Relaxed structures from a DFT study of randomly placed Cu vacancies in CuAl2 (I4/mcm); 2.9 per 100 lattice sites, or 9% of the Cu sites

They can include metastable forms, forms that only their symmetry keeps from distorting, and reference structures, such as a clean host or a free molecule. Many lattices were held, and may come from another functional. Learned potentials proposed many of the starting structures, and made any amorphous part.

A periodic cell (140 Al and 64 Cu atoms), relaxed in PBEsol with the lattice free:
204
Lattice="-11.9262 -5.921 4.7402 -6.0168 11.9024 -4.7983 -3.0297 -8.9709 -12.0785" pbc="T T T"
Cu -9.03 2.941 -15.669
Al -8.009 -0.983 -14.472
Al -9.979 0.903 -14.487
Cu -8.994 -2.998 -13.287
Cu -12.017 -0.015 -13.286
Cu -9.023 2.921 -13.264
Al -3.975 -6.917 -12.083
Al -14.032 -5.042 -12.097
Al -8.05 -5.037 -12.083
Al -11.044 -3.952 -12.088
Al -17.037 -3.939 -12.122
Al -12.958 -2.053 -12.098
Al -18.94 -2.031 -12.13
Al -6.968 -1.988 -12.093
Al -9.948 -0.962 -12.073
Al -15.934 -0.946 -12.093
Al -7.984 0.894 -12.078
Al -14.057 1.007 -12.11
Al -11.072 2.014 -12.065
Al -5.085 -3.935 -12.049
Cu -9.008 -8.951 -10.878
Cu -17.976 -5.977 -10.911
Cu -11.986 -5.995 -10.884
Cu -6.018 -5.989 -10.868
Cu -14.985 -3.013 -10.907
Cu -9.004 -3.003 -10.881
Cu -12.016 -0.027 -10.883
Cu -6.032 -0.044 -10.851
Cu -9.008 2.932 -10.859
Al -12.946 -9.872 -9.756
Al -9.946 -10.896 -9.682
Al -7.034 -9.885 -9.68
Al -10.979 -7.956 -9.679
Al -5.065 -8.024 -9.679
Al -17.011 -7.913 -9.686
Al -8.085 -6.986 -9.675
Al -13.964 -6.899 -9.7
Al -15.991 -5.064 -9.71
Al -10.024 -5.052 -9.682
Al -3.992 -5.025 -9.653
Al -18.912 -4.013 -9.709
Al -12.943 -4.047 -9.675
Al -6.976 -3.949 -9.67
Al -17.028 -2.064 -9.717
Al -11.048 -2.081 -9.687
Al -20.016 -0.959 -9.702
Al -14.041 -0.988 -9.687
Al -15.94 0.934 -9.699
Al -9.942 0.89 -9.683
Al -12.969 2.007 -9.684
Al -11.044 3.887 -9.653
Al -5.088 -1.99 -9.622
Al -7.984 -0.987 -9.644
Al -6.961 1.914 -9.632
Al -8.063 4.964 -9.639
Cu -11.961 -11.876 -8.513
Cu -14.958 -8.898 -8.521
Cu -6.04 -5.985 -8.466
Cu -14.978 -3.041 -8.503
Cu -9.005 -3.025 -8.471
Cu -17.978 -0.017 -8.504
Cu -11.99 -0.046 -8.479
Cu -8.988 2.925 -8.451
Cu -14.989 2.961 -8.475
Cu -6.028 5.931 -8.433
Al -14.004 -10.932 -7.339
Al -10.971 -9.845 -7.317
Al -7.047 -8.01 -7.315
Al -12.924 -7.91 -7.332
Al -10.013 -6.982 -7.34
Al -15.985 -6.882 -7.315
Al -3.98 -6.946 -7.269
Al -13.96 -5.06 -7.305
Al -17.013 -4.03 -7.337
Al -11.031 -4.023 -7.304
Al -18.894 -2.069 -7.3
Al -12.938 -2.079 -7.277
Al -6.951 -1.985 -7.272
Al -15.935 -0.986 -7.31
Al -9.948 -0.983 -7.271
Al -14.033 0.928 -7.27
Al -7.985 0.894 -7.263
Al -17.034 2.035 -7.285
Al -11.027 1.998 -7.272
Al -12.941 3.911 -7.262
Al -9.945 4.993 -7.258
Al -8.06 -5.047 -7.247
Al -2.074 -5.032 -7.245
Al -5.067 -3.939 -7.238
Al -4.021 -0.94 -7.249
Al -5.068 1.95 -7.241
Al -6.956 3.893 -7.225
Al -8.038 6.909 -7.228
Cu -11.973 -11.904 -6.111
Cu -14.972 -8.921 -6.112
Cu -8.994 -8.939 -6.119
Cu -11.962 -5.97 -6.126
Cu -5.993 -5.989 -6.059
Cu -14.981 -3.009 -6.099
Cu -8.988 -2.993 -6.063
Cu -17.964 -0.003 -6.099
Cu -11.989 -0.014 -6.072
Cu -6 -0.02 -6.076
Cu -14.987 2.981 -6.072
Cu -3.014 -2.986 -6.038
Cu -9 2.959 -6.047
Cu -6.005 5.94 -6.024
Cu -11.98 5.957 -6.048
Cu -8.988 8.937 -6.022
Al -12.925 -9.862 -4.919
Al -11.01 -7.981 -4.897
Al -14.022 -6.878 -4.925
Al -8.033 -6.918 -4.879
Al -15.997 -5.027 -4.889
Al -9.939 -5.022 -4.885
Al -12.936 -3.942 -4.902
Al -6.926 -3.915 -4.866
Al -17.019 -2.055 -4.911
Al -11.026 -2.05 -4.868
Al -14.033 -0.96 -4.886
Al -8.011 -0.953 -4.856
Al -9.937 0.93 -4.861
Al -15.935 0.967 -4.875
Al -12.944 2.03 -4.868
Al -6.936 2.021 -4.865
Al -18.904 2.054 -4.915
Al -14.046 5.037 -4.867
Al -3.944 -5.016 -4.848
Al -5.013 -2.006 -4.826
Al -3.941 0.99 -4.832
Al -11.022 3.927 -4.842
Al -4.98 3.897 -4.801
Al -8.025 4.999 -4.824
Al -9.94 6.908 -4.829
Al -6.945 7.991 -4.817
Cu -14.969 -8.909 -3.704
Cu -5.981 -5.955 -3.657
Cu -11.98 -5.95 -3.688
Cu -14.978 -2.994 -3.693
Cu -8.971 -2.98 -3.654
Cu -11.982 -0.008 -3.667
Cu -14.985 3.007 -3.669
Cu -2.967 -2.949 -3.629
Cu -5.953 0.022 -3.635
Cu -8.972 2.976 -3.641
Cu -5.978 5.944 -3.621
Cu -11.99 5.966 -3.644
Cu -8.996 8.949 -3.618
Al -12.921 -7.961 -2.492
Al -9.935 -6.887 -2.473
Al -14 -4.997 -2.458
Al -11.021 -3.92 -2.454
Al -12.937 -2.035 -2.461
Al -0.944 -1.918 -2.45
Al -15.914 -0.96 -2.488
Al -9.928 -0.938 -2.461
Al -14.021 0.955 -2.461
Al -11.026 2.041 -2.456
Al -17.021 2.076 -2.472
Al -12.939 3.949 -2.464
Al -15.981 5.063 -2.485
Al -8.015 -5.004 -2.446
Al -5.011 -3.916 -2.443
Al -6.927 -2.019 -2.44
Al -3.904 -0.902 -2.413
Al -8.003 0.957 -2.445
Al -1.979 1.038 -2.436
Al -4.94 2.055 -2.445
Al -6.917 3.921 -2.42
Al -9.929 5.027 -2.441
Al -3.926 4.968 -2.433
Al -14.017 6.937 -2.419
Al -8.003 6.923 -2.408
Al -11.041 8.025 -2.432
Cu -11.97 0.013 -1.259
Cu -14.959 3.013 -1.269
Cu -11.951 -5.933 -1.244
Cu -14.946 -2.96 -1.249
Cu -8.971 -2.966 -1.246
Cu -5.976 0.016 -1.235
Cu -8.979 2.991 -1.239
Cu -2.992 3.005 -1.226
Cu -11.962 5.983 -1.236
Al -13.928 -6.844 -0.083
Al -11.037 -2.039 -0.061
Al -15.876 0.96 -0.082
Al -12.926 2.046 -0.05
Al -16.98 3.972 -0.07
Al -11.007 -7.887 -0.049
Al -10.011 -4.99 -0.026
Al -12.97 -3.966 -0.044
Al -6.941 -3.908 -0.033
Al -5.027 -2.01 -0.023
Al -14.006 -1.015 -0.033
Al -8.011 -0.927 -0.029
Al -2.029 -0.917 -0.019
Al -9.928 0.958 -0.033
Al -3.943 0.967 -0.021
Al -6.927 2.045 -0.026
Cu -11.987 0.003 1.147
Cu -8.987 -2.968 1.159
Al -11.018 -3.92 2.346
Al -12.951 -1.993 2.348
Cu -11.934 -5.898 3.508

A periodic cell (140 Al and 64 Cu atoms), relaxed in PBEsol with the lattice free:
204
Lattice="-2.9589 -3.084 -12.097 -2.9787 -14.9557 2.3103 -14.8332 3.0015 2.4491" pbc="T T T"
Cu -5.938 -6.067 -10.907
Cu -8.895 -3.075 -10.88
Cu -2.982 -3.048 -10.883
Al -6.947 -15.983 -9.754
Al -9.836 -11.105 -9.757
Al -7.971 -13.074 -9.748
Al -6.873 -10.017 -9.738
Al -4.921 -8.123 -9.688
Al -10.929 -8.023 -9.727
Al -7.958 -7.023 -9.696
Al -9.889 -5.116 -9.698
Al -3.904 -5.099 -9.701
Al -12.785 -4.1 -9.706
Al -6.864 -4.026 -9.681
Al -13.883 -1.042 -9.656
Al -10.909 -2.118 -9.648
Cu -11.855 -12.073 -8.549
Cu -5.942 -12.043 -8.536
Cu -8.895 -9.066 -8.519
Cu -14.823 -9.045 -8.512
Cu -11.86 -6.065 -8.521
Cu -5.908 -6.085 -8.489
Cu -14.822 -3.068 -8.461
Cu -8.884 -3.063 -8.461
Cu -2.965 -3.059 -8.469
Cu -17.8 -6.063 -8.45
Al -7.988 -16.988 -7.375
Al -10.863 -15.982 -7.374
Al -6.954 -14.072 -7.357
Al -9.837 -13.058 -7.362
Al -5.01 -15.964 -7.346
Al -18.747 -14.072 -7.309
Al -12.792 -14.078 -7.317
Al -15.764 -12.987 -7.313
Al -19.836 -11.075 -7.302
Al -13.881 -11.076 -7.319
Al -7.967 -11.089 -7.314
Al -16.866 -9.981 -7.322
Al -10.934 -10.016 -7.334
Al -4.916 -9.997 -7.337
Al -12.807 -8.083 -7.284
Al -6.871 -8.103 -7.281
Al -18.75 -8.023 -7.267
Al -3.883 -7.08 -7.316
Al -15.823 -6.997 -7.277
Al -9.848 -7.016 -7.293
Al -13.89 -5.1 -7.279
Al -7.958 -5.098 -7.279
Al -10.92 -4.02 -7.284
Al -4.992 -4.01 -7.289
Al -9.806 -0.989 -7.259
Al -16.87 -4.087 -7.246
Al -12.797 -2.094 -7.24
Al -6.868 -2.071 -7.246
Al -15.775 -1.031 -7.245
Cu -8.916 -15.018 -6.166
Cu -14.839 -15.011 -6.129
Cu -17.809 -12.015 -6.106
Cu -11.865 -12.025 -6.113
Cu -5.936 -12.023 -6.122
Cu -14.843 -9.022 -6.093
Cu -8.923 -9.049 -6.097
Cu -11.874 -6.045 -6.071
Cu -5.924 -6.041 -6.08
Cu -2.965 -3.028 -6.054
Cu -14.846 -3.063 -6.044
Cu -8.9 -3.033 -6.048
Cu -11.826 -0.03 -6.032
Al -6.901 -15.952 -4.939
Al -16.858 -14.053 -4.904
Al -10.939 -13.969 -4.897
Al -4.993 -14.049 -4.925
Al -7.982 -12.968 -4.94
Al -13.828 -12.942 -4.893
Al -15.763 -11.055 -4.894
Al -9.932 -11.086 -4.876
Al -3.887 -11.074 -4.924
Al -12.801 -10.074 -4.866
Al -18.74 -9.969 -4.882
Al -6.882 -9.98 -4.905
Al -10.96 -8.101 -4.869
Al -4.973 -8.074 -4.888
Al -16.848 -8.017 -4.884
Al -13.901 -7.017 -4.851
Al -7.969 -7.003 -4.883
Al -15.828 -5.098 -4.863
Al -9.847 -5.071 -4.85
Al -3.9 -5.075 -4.862
Al -12.799 -3.994 -4.853
Al -6.87 -3.99 -4.862
Al -16.858 -2.086 -4.812
Al -10.914 -2.045 -4.837
Al -4.997 -2.043 -4.834
Al -13.861 -1.001 -4.833
Al -8.001 -0.939 -4.839
Al -15.761 0.922 -4.796
Cu -8.935 -14.967 -3.718
Cu -17.797 -12.007 -3.694
Cu -5.941 -12.009 -3.706
Cu -8.925 -9.041 -3.684
Cu -2.944 -9.039 -3.686
Cu -17.786 -6.045 -3.683
Cu -11.869 -6.04 -3.658
Cu -5.941 -6.026 -3.662
Cu -14.807 -9.056 -3.641
Cu -14.819 -3.032 -3.632
Cu -8.897 -3.015 -3.637
Cu -2.971 -3.019 -3.64
Cu -11.827 0.003 -3.616
Al -5 -15.931 -2.531
Al -6.909 -14.024 -2.502
Al -12.796 -13.822 -2.497
Al -15.748 -12.942 -2.516
Al -10.045 -12.916 -2.492
Al -3.904 -12.943 -2.501
Al -8.009 -11.072 -2.492
Al -13.773 -11.045 -2.465
Al -10.979 -10.148 -2.492
Al -16.775 -9.958 -2.47
Al -4.993 -9.969 -2.501
Al -6.9 -8.063 -2.464
Al -9.863 -7.008 -2.452
Al -3.913 -6.981 -2.461
Al -13.909 -5.092 -2.454
Al -12.85 -8.109 -2.428
Al -15.763 -7.075 -2.447
Al -7.977 -5.056 -2.435
Al -2.02 -5.053 -2.449
Al -16.851 -4.013 -2.446
Al -10.926 -3.987 -2.436
Al -5.011 -3.969 -2.44
Al -12.789 -2.056 -2.417
Al -0.926 -2.054 -2.428
Al -6.891 -2.036 -2.41
Al -15.759 -0.975 -2.411
Al -9.825 -0.974 -2.403
Al -3.922 -0.961 -2.418
Al -13.856 0.958 -2.401
Cu -8.945 -14.947 -1.306
Cu -17.774 -11.97 -1.28
Cu -5.957 -11.989 -1.292
Cu -8.959 -9.033 -1.271
Cu -2.97 -9.007 -1.273
Cu -11.876 -6.038 -1.245
Cu -5.943 -6.008 -1.247
Cu -14.834 -3.035 -1.221
Cu -8.91 -3.012 -1.192
Cu -2.968 -3.005 -1.229
Cu -11.856 -0.015 -1.197
Cu -5.948 -0.005 -1.2
Al -5 -14.003 -0.087
Al -10.973 -13.938 -0.102
Al -13.834 -12.898 -0.113
Al -7.997 -12.916 -0.075
Al -15.746 -10.95 -0.079
Al -9.947 -11.049 -0.106
Al -3.919 -11.029 -0.064
Al -12.886 -10.015 -0.109
Al -6.906 -9.959 -0.08
Al -16.783 -8.056 -0.051
Al -13.889 -7.043 -0.07
Al -7.991 -6.96 -0.072
Al -2.031 -6.942 -0.051
Al -10.964 -8.06 -0.031
Al -5.011 -8.039 -0.048
Al -15.755 -5.065 -0.005
Al -9.845 -4.978 -0.004
Al -3.921 -5.029 -0.016
Al -12.794 -3.973 -0.042
Al -0.938 -3.956 -0.023
Al -6.944 -3.94 -0.014
Al -10.854 -2.062 0.023
Al -5.002 -2.028 -0.007
Al -13.873 -0.975 -0.002
Al -7.967 -1.033 0.014
Al -2.039 -0.944 -0.023
Al -9.819 0.949 0.002
Cu -17.798 -11.973 1.137
Cu -11.885 -11.967 1.112
Cu -14.822 -8.985 1.137
Cu -8.911 -8.99 1.142
Cu -2.975 -8.974 1.141
Cu -5.95 -11.966 1.152
Cu -11.862 -5.979 1.17
Cu -5.969 -5.965 1.162
Cu -14.818 -2.99 1.196
Cu -11.843 -0.01 1.218
Al -6.892 -13.93 2.343
Al -15.768 -12.919 2.327
Al -9.857 -12.921 2.319
Al -10.935 -9.945 2.336
Al -13.89 -11.002 2.351
Al -7.904 -11.032 2.357
Al -16.858 -9.926 2.354
Al -12.802 -8.02 2.371
Al -15.763 -6.937 2.378
Al -9.831 -6.926 2.364
Al -13.883 -5.01 2.383
Al -10.868 -3.928 2.369
Al -12.801 -2.037 2.436
Al -13.889 0.969 2.442
Cu -17.805 -11.957 3.556
Cu -11.865 -11.969 3.557
Cu -14.835 -8.967 3.581

A periodic cell (140 Al and 64 Cu atoms), relaxed in PBEsol with the lattice free:
204
Lattice="11.9945 -5.9999 0.0021 -2.9555 -8.9178 12.0245 -2.9604 -8.9191 -12.027" pbc="T T T"
Cu 9.027 -14.914 -10.829
Al 7.003 -13.952 -9.623
Al 4.001 -12.862 -9.624
Al 2.069 -10.988 -9.631
Al -0.932 -9.895 -9.625
Cu 3.045 -14.889 -8.416
Cu 0.041 -11.915 -8.393
Cu 6.037 -11.927 -8.417
Cu 3.008 -8.956 -8.418
Cu -2.956 -8.932 -8.419
Al 7.01 -15.85 -7.216
Al 5.08 -13.959 -7.209
Al -0.896 -13.857 -7.171
Al 2.005 -12.856 -7.196
Al 8.08 -12.888 -7.213
Al -1.916 -10.963 -7.187
Al 3.974 -10.988 -7.222
Al 0.967 -9.956 -7.198
Al 6.975 -9.901 -7.205
Al -0.91 -7.997 -7.233
Cu 6.069 -17.88 -6.01
Cu 3.041 -14.885 -6.007
Cu 6.02 -11.937 -6.009
Cu 2.986 -8.964 -6.007
Cu -2.939 -8.919 -6.012
Cu 0.017 -5.978 -6
Al 7.101 -19.908 -4.782
Al 2.091 -16.914 -4.801
Al 8.093 -16.917 -4.799
Al -0.947 -15.808 -4.778
Al 5.099 -15.839 -4.798
Al 7.043 -13.958 -4.788
Al 0.983 -13.877 -4.828
Al -1.991 -12.84 -4.793
Al 3.968 -12.842 -4.799
Al 1.98 -10.976 -4.823
Al 8.098 -11.029 -4.803
Al -0.91 -9.922 -4.811
Al 5.038 -9.904 -4.812
Al 6.976 -8.024 -4.806
Al 0.951 -7.925 -4.76
Al -1.931 -6.9 -4.779
Al 3.938 -6.905 -4.81
Al -0.919 -4.015 -4.782
Cu 6.066 -17.887 -3.603
Cu 3.033 -14.888 -3.604
Cu 0.006 -11.919 -3.645
Cu 6.044 -11.93 -3.608
Cu 9.039 -8.996 -3.603
Cu -2.912 -8.906 -3.559
Cu 3.005 -8.929 -3.605
Al 5.055 -19.914 -2.379
Al 2.122 -18.877 -2.384
Al 4.024 -16.931 -2.405
Al -1.994 -16.847 -2.423
Al -4.923 -15.785 -2.432
Al 0.992 -15.82 -2.4
Al 7.093 -15.842 -2.389
Al 5.107 -13.976 -2.416
Al -0.971 -13.921 -2.424
Al -3.877 -12.864 -2.423
Al 2.052 -12.856 -2.418
Al 8.129 -12.928 -2.392
Al 10.155 -11.059 -2.408
Al 3.985 -10.969 -2.41
Al -1.991 -10.871 -2.377
Al 0.97 -9.876 -2.416
Al 7.001 -9.916 -2.399
Al 5.047 -8.006 -2.408
Al 11.067 -8.043 -2.399
Al -0.895 -7.874 -2.405
Al 1.875 -6.876 -2.4
Al 8.062 -6.942 -2.414
Al 3.944 -5.046 -2.398
Al 0.911 -4.103 -2.401
Cu 0.074 -17.874 -1.21
Cu 6.07 -17.871 -1.204
Cu -2.949 -14.856 -1.25
Cu 3.061 -14.899 -1.201
Cu 0.028 -11.889 -1.198
Cu 6.057 -11.947 -1.207
Cu 9.033 -8.999 -1.204
Cu 3.004 -8.915 -1.205
Cu 6.024 -5.969 -1.207
Cu 2.972 -3.017 -1.209
Al -1.918 -6.959 -0.072
Al 5.053 -21.782 -0.029
Al 1.098 -19.908 -0.027
Al 7.026 -19.908 -0.003
Al 4.018 -18.877 -0.021
Al -1.979 -18.804 -0.026
Al -3.89 -16.89 -0.022
Al 2.111 -16.941 0.003
Al 8.115 -16.879 -0.022
Al -0.911 -15.836 -0.014
Al 5.107 -15.846 0.002
Al 7.096 -13.972 -0.034
Al 1.001 -13.938 -0.001
Al 4.003 -12.862 -0.004
Al -2.004 -12.836 0.005
Al 2.07 -10.953 -0.004
Al 8.116 -11.039 0.006
Al 5.063 -9.895 -0.007
Al -0.955 -9.835 -0.011
Al 6.998 -8.006 -0.009
Al 0.965 -7.903 -0.028
Al 3.961 -6.892 0.001
Al 9.954 -6.942 -0.003
Al 1.973 -5.05 -0.04
Al 8.061 -4.968 -0.03
Al -0.928 -4.03 -0.044
Al 5.039 -3.942 -0.01
Al 0.933 -2.058 -0.003
Cu 3.076 -20.844 1.159
Cu 0.064 -17.874 1.194
Cu 6.063 -17.874 1.201
Cu -2.933 -14.884 1.197
Cu 3.044 -14.897 1.201
Cu 0.046 -11.902 1.205
Cu 6.04 -11.939 1.195
Cu 9.033 -8.975 1.2
Cu -2.94 -8.909 1.155
Cu 3.025 -8.93 1.201
Cu 0.018 -5.956 1.187
Cu 6.019 -5.979 1.197
Cu 2.994 -3.001 1.19
Al 5.101 -19.903 2.396
Al 2.103 -18.828 2.4
Al -1.978 -16.923 2.403
Al 4.019 -16.935 2.396
Al -4.991 -15.798 2.388
Al 1.008 -15.846 2.407
Al 7.023 -15.85 2.394
Al 5.096 -13.966 2.397
Al -0.89 -13.939 2.406
Al 2.081 -12.861 2.409
Al 8.082 -12.897 2.386
Al -3.887 -12.824 2.389
Al 4.003 -10.969 2.393
Al 9.99 -11.013 2.408
Al -1.98 -10.926 2.401
Al 0.978 -9.861 2.393
Al 6.984 -9.903 2.394
Al -0.926 -7.968 2.4
Al 5.064 -7.998 2.405
Al 11.067 -8.042 2.406
Al 2.056 -6.895 2.408
Al 8.054 -6.927 2.399
Al 3.968 -5.018 2.401
Al 0.972 -3.936 2.405
Cu 6.065 -17.879 3.61
Cu -2.939 -14.868 3.591
Cu 3.048 -14.907 3.606
Cu 0.049 -11.898 3.615
Cu 6.042 -11.927 3.606
Cu 9.017 -8.962 3.604
Cu -2.957 -8.914 3.609
Cu 3.023 -8.944 3.606
Cu 0.035 -5.951 3.626
Al 7.034 -19.918 4.809
Al 2.085 -16.934 4.815
Al 8.102 -16.949 4.828
Al 5.087 -15.859 4.815
Al -0.918 -15.846 4.813
Al 1.001 -13.952 4.816
Al 7.002 -13.964 4.816
Al -1.995 -12.856 4.814
Al 3.995 -12.869 4.806
Al 2.078 -10.968 4.817
Al 8.082 -10.992 4.818
Al -0.907 -9.861 4.826
Al 5.067 -9.889 4.81
Al 0.996 -7.953 4.836
Al 6.989 -7.997 4.815
Al -1.994 -6.872 4.831
Al 3.955 -6.889 4.812
Al -0.922 -3.909 4.814
Cu 6.065 -17.892 6.021
Cu 3.046 -14.901 6.015
Cu 0.038 -11.926 6.022
Cu 6.033 -11.923 6.012
Cu -2.946 -8.91 6.016
Cu 3.028 -8.925 6.015
Cu 0.049 -5.92 6.074
Al 7.006 -15.856 7.23
Al 5.093 -13.952 7.22
Al 2.075 -12.865 7.228
Al 8.086 -12.863 7.208
Al -2.009 -10.957 7.213
Al 4.003 -10.969 7.221
Al 0.975 -9.874 7.209
Al 6.982 -9.897 7.226
Al -0.9 -7.9 7.243
Al -0.998 -13.961 7.253
Cu 3.043 -14.897 8.416
Cu 0.008 -11.922 8.421
Cu -2.946 -8.906 8.415
Cu 3.014 -8.939 8.42
Cu 6.044 -11.928 8.458
Al 6.996 -13.899 9.63
Al 4.053 -12.849 9.635
Al 2.07 -10.985 9.607
Al -0.934 -9.89 9.629
Cu 9.023 -14.904 10.82
